Relaxed structures: amorphous SiO2/HfO2 with an oxide layer of 75% Nd and 25% Ti

Each slab has the added oxide between SiO2 below and HfO2 above. Learned potentials melted, quenched and relaxed it. DFT then relaxed only its middle, for up to 12 steps.

A slab (Hf24Nd6O109Si24Ti2), relaxed in r2SCAN:
165
Lattice="10.5 0 0 0 10.5 0 0 0 29" pbc="T T F"
O 9.397 2.346 5.079
O 0.727 4.237 5.113
O 8.346 4.826 5.086
O 1.41 1.772 5.549
Si 9.644 3.925 5.481
O 10.32 10.194 5.57
O 6.551 6.678 5.693
O 3.377 3.662 5.757
Si 10.37 1.303 5.865
Si 1.814 3.294 5.959
O 2.364 9.515 6.074
Si 7.235 5.285 6.203
O 6.019 4.172 6.348
O 4.699 8.564 6.298
Si 0.819 9.331 6.525
O 4.219 6.012 6.618
Si 4.443 4.417 6.74
Si 5.361 7.169 6.685
O 0.429 7.787 6.853
O 9.6 4.135 7.068
Si 3.451 9.07 7.202
O 9.992 1.498 7.447
O 1.483 3.366 7.557
O 7.773 5.666 7.712
O 2.749 7.837 8.04
O 0.869 9.965 8.025
Si 0.24 4.218 8.187
Si 1.226 7.245 8.202
O 5.928 7.349 8.213
O 4.053 10.207 8.205
O 4.112 3.984 8.265
O 0.948 5.666 8.298
O 8.099 8.431 8.638
Si 10.428 0.563 8.7
Si 7.387 6.932 8.703
O 6.409 0.184 9.384
O 9.123 0.093 9.543
Si 4.739 0.035 9.607
O 1.094 1.257 9.563
Si 7.737 9.716 9.624
O 10.259 3.681 9.651
Si 3.827 4.467 9.774
O 3.365 6.007 9.905
O 1.149 7.467 9.884
O 2.598 3.492 10.145
O 3.691 1.126 10.345
O 7.383 6.511 10.267
Si 2.249 1.958 10.445
O 4.708 9.155 10.373
O 5.105 4.175 10.71
Si 2.29 6.766 10.893
O 7.609 9.005 11.118
Si 10.275 3.199 11.228
O 8.971 2.302 11.565
Si 7.088 7.451 11.582
O 1.163 2.312 11.697
O 2.939 8.047 11.767
Si 4.444 8.687 11.879
O 5.531 7.479 12.015
O 2.094 5.794 12.153
O 6.41 2.514 12.299
Si 5.285 3.71 12.26
O 10.336 4.421 12.257
O 10.427 7.373 12.807
Si 7.946 2.326 12.881
O 3.94 3.047 12.851
O 7.939 7.085 12.859
O 4.557 9.843 12.931
Nd 9.361 9.32 13.134
O 5.694 4.96 13.203
O 8.047 0.862 13.573
Hf 9.441 5.752 13.567
O 8.305 3.667 13.747
Nd 1.829 3.813 13.658
O 1.09 9.727 13.768
Nd 1.873 7.458 13.951
Nd 4.612 1.17 14.197
O 2.361 1.499 14.415
Ti 4.793 5.901 14.56
O 0.562 5.736 14.699
O 4.399 7.702 14.804
Si 1.373 0.322 14.922
O 3.138 5.339 14.869
O 10.418 1.083 15.227
O 6.335 2.268 15.222
O 9.19 8.881 15.293
O 8.409 5.771 15.377
Hf 7.305 3.93 15.695
O 0.94 3.478 15.902
Nd 7.796 0.403 16.006
O 5.694 5.32 15.957
O 6.838 8.473 15.991
O 4.974 10.295 16.213
Si 10.385 2.353 16.278
O 8.826 2.698 16.31
O 1.871 10.164 16.305
Ti 5.138 8.463 16.397
Hf 8.637 7.438 16.593
Nd 1.711 5.33 17.136
O 10.462 6.911 17.476
O 4.043 7.178 17.513
O 6.82 3.862 17.639
O 0.239 1.754 17.749
O 6.904 1.19 17.943
O 3.503 1.732 17.905
O 3.692 4.495 17.867
O 7.109 6.621 17.866
Hf 1.785 0.371 18.246
Hf 5.483 5.304 18.171
Hf 5.067 0.45 18.281
O 8.635 8.724 18.266
O 5.678 9.011 18.539
O 3.35 9.776 18.904
O 1.51 4.03 19.084
O 0.584 9.621 19.06
O 8.835 3.956 19.283
Hf 10.475 7.824 19.305
Hf 7.191 2.73 19.371
Hf 3.414 3.112 19.387
Hf 3.685 7.907 19.381
Hf 7.199 7.884 19.396
Hf 10.374 2.844 19.542
O 5.372 3.964 19.684
O 1.893 7.001 19.672
O 1.827 1.599 19.932
O 5.34 6.736 19.879
O 5.293 1.446 19.964
O 8.816 1.507 19.973
O 8.843 6.855 20.028
O 0.073 2.727 21.565
O 3.579 2.723 21.562
O 7.079 2.725 21.563
O 0.071 7.979 21.577
O 3.578 7.975 21.575
O 7.08 7.977 21.576
O 0.08 0.199 21.763
O 3.58 0.197 21.76
O 7.081 0.197 21.763
O 3.581 5.45 21.766
O 0.081 5.452 21.77
O 7.082 5.45 21.768
Hf 1.83 1.313 22.046
Hf 5.332 1.312 22.046
Hf 8.83 1.315 22.049
Hf 1.831 6.565 22.06
Hf 5.333 6.564 22.059
Hf 8.83 6.568 22.063
Hf 3.581 3.974 23.149
Hf 0.081 3.976 23.152
Hf 7.082 3.974 23.151
Hf 0.079 9.232 23.159
Hf 3.581 9.23 23.155
Hf 7.081 9.23 23.157
O 1.83 2.682 23.517
O 5.33 2.681 23.518
O 8.829 2.682 23.523
O 1.828 7.936 23.53
O 5.33 7.935 23.532
O 8.828 7.936 23.538
O 1.834 5.122 23.583
O 5.331 5.121 23.581
O 8.832 5.123 23.584
O 1.832 10.377 23.577
O 5.329 10.377 23.578
O 8.831 10.379 23.58

A slab (Hf24Nd6O109Si24Ti2), relaxed in r2SCAN:
165
Lattice="10.5 0 0 0 10.5 0 0 0 29" pbc="T T F"
O 6.332 1.3 5.045
O 9.19 0.723 5.066
O 3.861 0.31 5.209
O 1.359 10.039 5.292
O 3.289 8.157 5.472
O 3.444 5.372 5.625
Si 7.74 1.018 5.82
Si 10.483 0.13 5.937
Si 4.929 1.329 5.899
Si 2.856 9.693 5.855
O 4.402 2.863 5.979
Si 3.821 6.833 6.251
O 5.456 6.79 6.269
O 7.414 4.981 6.538
O 1.947 3.514 6.624
Si 3.469 4.04 6.574
O 8.003 7.577 6.634
O 7.447 10.14 6.601
O 0.426 1.409 6.807
O 7.867 2.301 6.806
O 9.841 3.925 6.772
O 9.927 9.384 6.81
Si 6.879 6.454 6.963
Si 0.567 2.962 7.199
Si 8.284 3.799 7.234
Si 8.409 9.022 7.239
O 5.157 0.792 7.433
O 3.045 9.826 7.485
O 3.082 6.84 7.73
O 3.98 4.497 8.08
O 5.314 8.679 8.253
Si 4.472 10.071 8.258
O 6.716 6.516 8.582
O 0.556 2.949 8.817
O 8.104 3.951 8.826
O 8.279 9.181 8.831
Si 3.341 5.739 8.87
Si 5.654 7.461 9.365
O 3.044 2.536 9.491
O 4.497 0.219 9.768
Si 1.711 3.441 9.832
O 2.129 5.065 9.758
O 4.296 6.609 9.814
O 1.996 0.183 9.99
Si 3.247 1.117 10.244
Si 8.929 8.868 10.312
O 10.408 9.468 10.299
Si 7.649 4.008 10.399
O 9.071 7.308 10.712
O 6.361 4.98 10.826
O 6.242 7.696 10.843
O 7.219 2.55 10.897
O 8.945 4.688 11.118
Si 1.174 9.904 11.166
O 1.34 3.168 11.37
O 8.167 9.771 11.432
O 3.35 1.534 11.849
Si 6.159 6.301 11.818
O 1.946 8.687 11.834
Si 9.083 6.128 11.877
O 0.89 0.65 12.22
Si 1.783 1.99 12.439
Nd 2.31 6.578 12.395
Nd 5.829 1.927 12.454
O 4.752 6.279 12.576
O 7.601 6.335 12.645
O 10.43 6.095 12.755
Si 7.832 9.835 13.003
O 6.354 10.369 13.153
O 8.651 8.511 13.684
O 1.802 2.608 13.872
O 7.225 3.228 13.935
O 8.734 0.296 14.108
O 4.724 3.225 14.268
O 2.332 6.168 14.577
Si 6.085 4.037 14.746
Si 9.594 9.464 14.679
O 0.662 9.803 14.667
O 6.104 5.622 14.924
Nd 0.99 4.329 15.226
O 2.964 0.833 15.723
O 10.446 1.962 15.671
Ti 1.172 0.71 15.777
Nd 8.131 2.058 15.835
Nd 4.161 6.547 15.871
Nd 7.837 6.884 15.902
O 5.933 0.861 16.119
Hf 4.32 2.204 16.081
O 5.976 8.218 16.146
O 9.312 8.82 16.113
O 9.368 4.496 16.173
O 6.136 3.525 16.307
O 2.887 3.784 16.462
Hf 6.223 9.806 17.394
O 0.949 0.119 17.585
O 8.141 0.305 17.586
O 1.013 5.343 17.821
O 3.712 7.744 17.776
O 4.414 5.247 17.932
O 7.576 5.556 17.856
O 0.85 2.95 18.033
O 7.829 8.233 18.026
O 4.307 10.299 18.004
O 4.476 2.59 18.074
O 7.946 2.928 18.071
O 0.807 8.132 18.052
Hf 9.64 4.22 18.168
Hf 9.582 9.314 18.211
Ti 2.49 4.146 18.339
Hf 6.102 4.111 18.395
Hf 2.547 9.303 18.36
O 6.284 0.296 19.384
Hf 4.465 1.242 19.547
Hf 7.954 1.456 19.479
Hf 0.878 1.562 19.494
O 9.562 5.667 19.539
Hf 0.848 6.7 19.477
Hf 4.346 6.711 19.487
Hf 7.684 6.843 19.515
O 9.709 0.322 19.603
O 2.542 0.338 19.722
O 2.591 5.544 19.691
O 2.586 2.902 19.876
O 6.06 5.509 19.861
O 5.964 8.024 19.909
O 9.552 8.13 19.942
O 6.138 2.771 19.976
O 9.642 2.864 19.954
O 2.588 8.108 20.001
O 0.84 1.688 21.609
O 4.336 1.689 21.611
O 7.839 1.689 21.61
O 0.84 6.939 21.613
O 4.337 6.938 21.614
O 7.836 6.94 21.614
O 0.837 4.21 21.802
O 4.338 4.211 21.806
O 7.838 4.211 21.805
O 0.837 9.46 21.804
O 4.34 9.463 21.803
O 7.837 9.46 21.808
Hf 2.587 3.093 22.095
Hf 6.087 3.094 22.095
Hf 9.588 3.093 22.094
Hf 2.588 8.343 22.097
Hf 6.086 8.342 22.1
Hf 9.588 8.343 22.099
Hf 0.838 0.427 23.191
Hf 4.339 0.427 23.192
Hf 7.838 0.426 23.193
Hf 0.838 5.676 23.192
Hf 4.337 5.677 23.195
Hf 7.838 5.677 23.193
O 2.586 1.717 23.567
O 6.088 1.711 23.562
O 9.587 1.713 23.563
O 2.585 4.525 23.621
O 6.089 4.521 23.624
O 9.588 4.523 23.622
O 2.587 6.967 23.57
O 6.085 6.962 23.57
O 9.588 6.964 23.567
O 2.589 9.777 23.62
O 6.087 9.771 23.629
O 9.588 9.773 23.625

A slab (Hf24Nd6O109Si24Ti2), relaxed in r2SCAN:
165
Lattice="10.5 0 0 0 10.5 0 0 0 29" pbc="T T F"
O 3.067 4.83 5.146
O 4.667 7.1 5.214
O 5.625 4.54 5.266
O 2.52 8.545 5.341
O 5.421 1.825 5.526
O 1.335 2.779 5.555
O 0.708 10.421 5.598
Si 4.436 5.567 5.66
O 0.04 7.7 5.675
O 4.965 9.688 5.658
O 9.241 5.176 5.786
Si 4.02 8.399 5.95
O 3.071 0.876 6.047
O 7.597 3.036 6.025
Si 5.995 3.208 6.13
Si 1.106 8.886 6.058
Si 1.522 1.25 6.161
Si 2.011 4.146 6.188
Si 4.64 0.647 6.292
Si 10.241 6.297 6.453
O 1.077 5.396 6.641
Si 8.636 4.002 6.755
O 4.352 5.691 7.28
O 9.753 3.099 7.496
O 2.792 3.655 7.541
O 3.855 8.33 7.58
O 1.115 1.322 7.706
O 5.402 3.393 7.655
O 1.316 8.785 7.685
O 5.012 0.699 7.876
O 7.817 4.798 7.912
O 9.558 6.74 7.873
Si 4.153 4.334 8.139
Si 10.461 2.067 8.514
Si 2.661 8.774 8.602
O 9.429 0.872 8.843
Si 8.626 5.834 8.841
Si 4.696 0.031 9.341
O 7.599 7.139 9.398
O 3.042 10.162 9.351
O 3.667 4.794 9.565
O 5.395 9.057 9.645
O 2.741 7.535 9.674
O 7.58 10.023 9.664
O 0.536 2.542 9.974
O 9.214 4.859 9.986
Si 6.924 8.55 10.015
Si 8.6 0.662 10.195
O 4.915 1.224 10.385
Si 3.3 6.172 10.413
O 8.129 2.225 10.652
O 4.845 6.27 11.043
Si 8.487 3.804 11.054
O 2.114 5.719 11.36
O 9.416 10.352 11.389
O 7.188 4.732 11.485
Nd 1.399 0.361 11.61
O 7.158 8.408 11.63
O 4.911 3.639 11.666
Si 4.562 2.031 11.784
Si 5.629 5.056 11.822
O 2.936 2.088 11.921
Nd 1.314 3.777 11.96
O 9.448 3.857 12.33
O 3.284 9.877 12.327
Ti 8.692 8.827 12.502
O 5.521 1.422 12.909
O 9.363 7.306 13.158
O 3.416 7.383 13.202
O 0.483 1.627 13.314
O 5.661 5.725 13.347
O 1.088 8.971 13.303
Si 2.72 8.854 13.384
O 3.267 4.867 13.938
Si 4.195 6.17 13.936
O 8.384 9.633 14.056
Nd 8.689 5.192 14.152
Nd 6.974 1.035 14.488
O 0.263 4.021 14.746
O 7.17 3.528 14.848
Ti 0.115 2.197 14.963
O 3.045 9.161 15.008
Nd 10.224 8.419 15.222
O 4.416 6.881 15.461
O 9.016 1.508 15.723
O 1.647 1.9 15.911
O 5.372 1.962 15.95
Nd 2.59 4.118 15.892
O 8.89 6.698 15.862
O 1.758 6.986 15.907
Si 3.145 7.842 15.91
Si 6.167 3.425 16.109
O 5.116 4.583 16.409
O 7.042 2.939 17.465
O 3.445 8.048 17.482
O 6.846 7.934 17.561
O 10.421 8.047 17.62
O 10.448 0.192 17.679
O 6.896 0.307 17.697
O 10.431 2.737 17.723
O 3.365 2.756 17.714
O 3.422 0.24 17.8
O 3.171 5.483 17.782
O 7.032 5.488 17.81
O 10.455 5.475 17.816
Hf 5.289 6.566 17.834
Hf 8.751 1.498 17.885
Hf 8.659 6.754 17.91
Hf 1.645 1.511 18.022
Hf 5.076 1.451 17.994
Hf 1.525 6.739 18.124
Hf 6.879 9.31 19.147
Hf 10.385 9.392 19.236
Hf 3.412 4.091 19.29
Hf 6.975 4.098 19.277
Hf 10.389 4.071 19.281
O 5.117 8.127 19.326
Hf 3.45 9.339 19.265
O 5.229 2.917 19.398
O 8.619 2.902 19.433
O 8.631 8.221 19.381
O 1.669 2.955 19.512
O 1.699 8.22 19.46
O 8.7 0.234 19.621
O 5.146 5.463 19.596
O 1.636 0.229 19.697
O 5.173 0.171 19.688
O 8.689 5.46 19.707
O 1.64 5.475 19.764
O 3.413 4.322 21.37
O 6.912 4.323 21.368
O 10.415 4.324 21.369
O 3.413 9.572 21.368
O 6.914 9.573 21.365
O 10.414 9.574 21.367
O 3.415 1.6 21.562
O 6.914 1.6 21.561
O 10.416 1.601 21.561
O 3.414 6.849 21.565
O 6.915 6.849 21.561
O 10.415 6.85 21.562
Hf 1.664 0.487 21.852
Hf 5.164 0.487 21.851
Hf 8.665 0.487 21.85
Hf 1.664 5.736 21.854
Hf 5.164 5.736 21.853
Hf 8.665 5.737 21.852
Hf 6.915 8.322 22.949
Hf 3.415 3.072 22.953
Hf 6.915 3.072 22.952
Hf 10.415 3.072 22.951
Hf 3.416 8.322 22.952
Hf 10.415 8.323 22.952
O 1.662 4.367 23.328
O 5.164 4.368 23.328
O 8.664 4.365 23.325
O 1.662 9.617 23.326
O 5.165 9.618 23.325
O 8.663 9.616 23.323
O 1.665 1.925 23.376
O 5.165 1.926 23.376
O 8.664 1.925 23.375
O 1.664 7.176 23.378
O 5.166 7.177 23.375
O 8.665 7.175 23.377

A slab (Hf24Nd6O109Si24Ti2), relaxed in r2SCAN:
165
Lattice="10.5 0 0 0 10.5 0 0 0 29" pbc="T T F"
O 4.816 9.271 5.061
O 5.303 1.534 5.188
O 2.946 6.941 5.284
O 7.318 10.379 5.272
O 1.127 8.597 5.375
O 5.71 4.229 5.488
Si 5.718 0.02 5.635
O 1.994 0.681 5.705
O 5.503 6.865 5.769
Si 4.252 7.87 5.777
O 0.053 6.23 5.851
O 3.381 3.003 6.035
O 7.854 5.862 5.987
Si 1.434 7.113 5.97
O 9.991 10.393 5.978
O 0.699 2.908 6.145
Si 5.011 2.874 6.069
Si 1.025 9.971 6.204
Si 8.499 0.38 6.284
O 8.59 2.023 6.262
Si 6.28 5.552 6.276
Si 2.096 2.129 6.461
Si 9.253 5.872 6.819
Si 9.8 2.844 6.992
O 3.852 8.416 7.244
O 5.594 0.103 7.258
O 9.397 4.352 7.358
O 5.571 2.79 7.614
O 1.685 7.072 7.59
O 1.512 9.627 7.734
O 8.112 10.235 7.728
O 6.005 5.307 7.877
O 2.183 1.842 8.065
O 9.069 6.907 8.083
Si 2.499 8.381 8.126
O 10.091 1.973 8.328
Si 6.66 10.375 8.44
Si 5.738 3.947 8.753
Si 1.009 2.266 9.106
O 6.235 9.041 9.247
O 4.229 4.264 9.346
O 1.419 3.838 9.375
O 6.863 0.994 9.601
Si 9.25 6.908 9.726
O 2.792 8.106 9.656
O 6.806 3.497 9.88
O 0.336 6.872 9.975
Si 2.822 4.282 10.138
O 8.584 8.299 10.292
O 0.77 1.41 10.466
Si 1.794 7.177 10.569
Si 6.963 8.495 10.584
Si 7.191 2.122 10.73
O 8.55 5.781 10.696
O 2.533 5.748 10.812
O 6.313 7.039 10.91
O 2.969 3.053 11.172
O 8.798 2.137 11.265
O 1.531 8.26 11.727
Si 10.3 1.688 11.76
Si 7.302 6.044 11.793
O 6.879 9.482 11.85
O 6.265 1.883 12.036
O 6.561 4.793 12.44
Si 2.422 2.594 12.615
O 10.288 0.337 12.702
O 0.737 2.747 12.676
O 2.687 0.998 12.803
Ti 1.573 9.657 12.864
Nd 5.051 10.491 12.923
O 7.758 6.935 13.098
O 3.409 3.559 13.528
Nd 8.682 8.942 13.51
O 3.199 9.131 13.631
O 0.615 8.736 14.018
Nd 6.34 3.277 14.08
O 3.261 6.296 14.428
O 6.526 9.381 14.524
O 8.014 1.664 14.709
O 5.392 1.226 14.8
Si 3.271 4.684 14.764
Hf 2.462 8.025 15.167
Nd 6.632 6.603 15.325
O 1.895 4.166 15.381
O 8.8 7.395 15.413
Ti 6.894 0.424 15.484
Nd 10.192 1.215 15.535
O 4.742 4.518 15.566
O 7.724 4.613 15.556
O 8.638 10.044 15.916
O 1.016 6.879 16.02
O 1.396 9.982 15.992
Si 9.996 7.128 16.403
O 3.752 8.435 16.629
O 9.816 2.974 17.166
O 9.679 5.848 17.436
O 6.539 0.359 17.45
O 6.461 3.043 17.479
Hf 8.135 4.215 17.488
Nd 1.299 4.407 17.461
O 6.652 8.328 17.541
O 3.222 3.01 17.589
O 3.278 5.709 17.646
O 6.518 5.689 17.602
O 10.002 8.315 17.575
O 10.097 0.418 17.795
Hf 4.773 4.259 17.844
O 3.148 0.202 17.922
Hf 4.867 9.535 17.923
Hf 1.32 9.769 17.934
Hf 8.305 9.584 17.951
O 1.546 8.088 18.998
Hf 3.059 1.792 19.188
Hf 6.533 1.774 19.165
Hf 10.022 1.867 19.215
O 1.244 2.845 19.243
Hf 3.091 6.818 19.237
Hf 6.589 6.938 19.179
O 8.277 2.916 19.266
Hf 10.001 6.905 19.284
O 4.733 8.084 19.267
O 8.34 8.141 19.443
O 4.849 2.886 19.469
O 4.994 0.306 19.621
O 8.226 0.35 19.581
O 8.348 5.615 19.605
O 1.235 5.675 19.638
O 1.286 0.377 19.693
O 4.891 5.555 19.653
O 3.073 1.504 21.304
O 6.569 1.5 21.305
O 10.073 1.499 21.31
O 10.07 6.75 21.314
O 3.075 6.754 21.312
O 6.571 6.75 21.314
O 3.068 4.227 21.506
O 6.569 4.226 21.506
O 10.074 4.223 21.505
O 3.069 9.478 21.509
O 6.572 9.473 21.504
O 10.07 9.474 21.501
Hf 1.319 0.09 21.791
Hf 4.822 0.088 21.792
Hf 8.32 0.089 21.791
Hf 1.321 5.338 21.799
Hf 4.819 5.34 21.799
Hf 8.322 5.34 21.797
Hf 3.07 2.751 22.891
Hf 6.569 2.753 22.889
Hf 10.071 2.753 22.892
Hf 3.07 8.004 22.896
Hf 6.572 8.002 22.896
Hf 10.071 8.006 22.893
O 1.328 1.458 23.264
O 4.822 1.458 23.263
O 8.313 1.461 23.261
O 1.319 3.898 23.324
O 4.816 3.898 23.32
O 8.322 3.9 23.317
O 1.327 6.71 23.268
O 4.821 6.707 23.273
O 8.322 6.71 23.27
O 4.822 9.147 23.317
O 1.316 9.151 23.318
O 8.321 9.151 23.317

A slab (Hf24Nd6O109Si24Ti2), relaxed in r2SCAN:
165
Lattice="10.5 0 0 0 10.5 0 0 0 29" pbc="T T F"
O 3.835 1.949 5.08
O 5.42 7.312 5.079
O 7.179 9.641 5.24
O 4.566 9.791 5.162
O 4.214 4.76 5.327
O 2.009 0.063 5.513
O 2.869 7.014 5.618
O 0.617 8.298 5.57
Si 5.799 8.831 5.645
O 9.753 10.49 5.572
Si 3.579 0.453 5.723
O 0.619 5.64 5.706
Si 4.319 6.324 5.822
O 7.817 1.751 5.929
Si 3.627 3.347 5.926
Si 8.202 0.136 6.052
O 2.006 3.444 6.104
Si 0.658 9.84 6.068
O 9.778 3.491 6.214
Si 1.352 7.005 6.166
Si 0.667 4.243 6.536
Si 8.435 2.931 6.914
O 5.976 8.555 7.238
O 3.978 0.544 7.301
O 4.425 3.103 7.322
O 7.401 4.099 7.437
O 4.625 6.351 7.425
O 8.092 10.269 7.647
O 0.725 9.852 7.677
O 1.272 7.04 7.8
O 0.771 4.534 8.135
Si 4.677 1.736 8.16
O 8.822 2.155 8.281
Si 5.634 7.336 8.251
O 6.238 1.427 8.484
Si 7.788 0.97 8.695
O 6.863 6.361 8.701
Si 7.148 4.751 8.903
Si 1.243 5.905 8.982
Si 0.84 9.584 9.283
O 4.819 7.862 9.542
O 2.422 9.168 9.512
O 4.088 2.154 9.62
O 6.091 3.882 9.714
O 2.558 6.48 9.738
O 0.558 0.592 9.848
O 8.502 4.777 9.772
Si 3.253 7.908 10.05
O 10.396 8.542 10.069
O 8.355 0.729 10.203
O 0.302 5.604 10.3
Si 4.755 3.342 10.559
Si 9.862 1.241 10.691
O 10.092 2.857 10.681
Si 9.741 4.411 10.708
O 4.03 4.701 10.912
O 3.521 8.049 11.637
Nd 9.489 7.484 11.922
O 5.109 2.589 11.965
Nd 5.423 6.087 12.118
O 10.023 0.749 12.208
O 9.522 4.888 12.265
O 7.306 7.663 12.338
O 6.977 4.508 12.456
Si 3.219 8.169 13.24
Si 8.274 4.523 13.339
Si 4.837 3.035 13.514
Si 9.516 0.154 13.604
O 1.95 7.255 13.615
O 9.565 9.029 13.65
O 7.896 0.532 13.746
O 2.811 9.665 13.749
O 4.494 4.597 13.8
O 4.625 7.57 13.854
O 3.618 2.094 14.051
O 8.641 3.059 14.068
O 6.119 2.555 14.418
O 8.34 5.761 14.357
Nd 6.834 8.688 14.388
Si 7.549 1.906 14.63
Ti 3.678 0.453 14.837
O 10.417 0.682 14.822
O 5.289 10.302 15.002
Nd 2.97 5.805 15.245
Nd 1 8.964 15.458
O 0.145 6.757 15.622
Nd 0.054 2.72 16.03
O 7.919 1.427 16.113
Ti 9.076 6.214 16.07
O 2.485 0.52 16.238
O 1.907 4.094 16.226
O 2.782 7.828 16.249
O 7.964 7.794 16.241
O 8.93 4.277 16.591
O 3.83 5.816 17.751
O 1.085 9.249 17.892
Hf 7.496 0.809 18.043
O 3.681 2.456 18.041
O 6.446 2.661 18.044
O 9.132 6.317 18.006
O 6.396 9.513 17.977
O 1.123 2.444 18.056
O 6.661 5.945 18.116
Hf 2.541 4.226 18.23
O 1.343 6.005 18.195
Hf 2.653 7.672 18.227
O 3.635 9.529 18.212
Hf 2.591 0.753 18.303
Hf 7.817 4.222 18.338
Hf 7.809 7.914 18.399
O 8.898 9.832 18.441
O 8.956 2.125 18.55
Hf 5.196 5.92 19.512
Hf 5.109 2.532 19.59
Hf 10.444 6.09 19.594
Hf 0.018 9.371 19.58
Hf 5.117 9.496 19.586
Hf 10.486 2.641 19.683
O 9.307 4.36 19.71
O 4.095 7.618 19.697
O 4.013 4.271 19.778
O 3.994 0.787 19.881
O 9.274 7.789 19.903
O 1.067 0.715 19.955
O 6.578 0.782 19.961
O 1.323 4.205 20.023
O 1.337 7.793 20.049
O 6.562 7.807 20.025
O 6.559 4.232 20.085
O 0.152 2.498 21.716
O 5.397 2.514 21.715
O 0.155 6.001 21.717
O 5.4 6.003 21.715
O 0.148 9.507 21.71
O 5.399 9.501 21.707
O 2.676 2.508 21.914
O 7.925 2.507 21.909
O 2.679 6.005 21.91
O 7.931 6.001 21.904
O 2.676 9.506 21.902
O 7.922 9.503 21.914
Hf 1.56 0.755 22.196
Hf 6.813 0.755 22.196
Hf 1.563 4.256 22.202
Hf 6.809 4.256 22.199
Hf 1.563 7.756 22.194
Hf 6.812 7.75 22.196
Hf 4.147 2.507 23.3
Hf 9.397 2.503 23.298
Hf 4.148 6.006 23.3
Hf 9.396 6.001 23.297
Hf 4.146 9.505 23.291
Hf 9.399 9.502 23.295
O 0.19 0.75 23.67
O 2.999 0.754 23.722
O 5.439 0.757 23.663
O 8.25 0.756 23.723
O 0.19 4.251 23.672
O 2.999 4.259 23.731
O 5.441 4.258 23.674
O 8.249 4.256 23.726
O 8.25 7.748 23.723
O 0.19 7.758 23.664
O 3 7.759 23.721
O 5.44 7.756 23.667
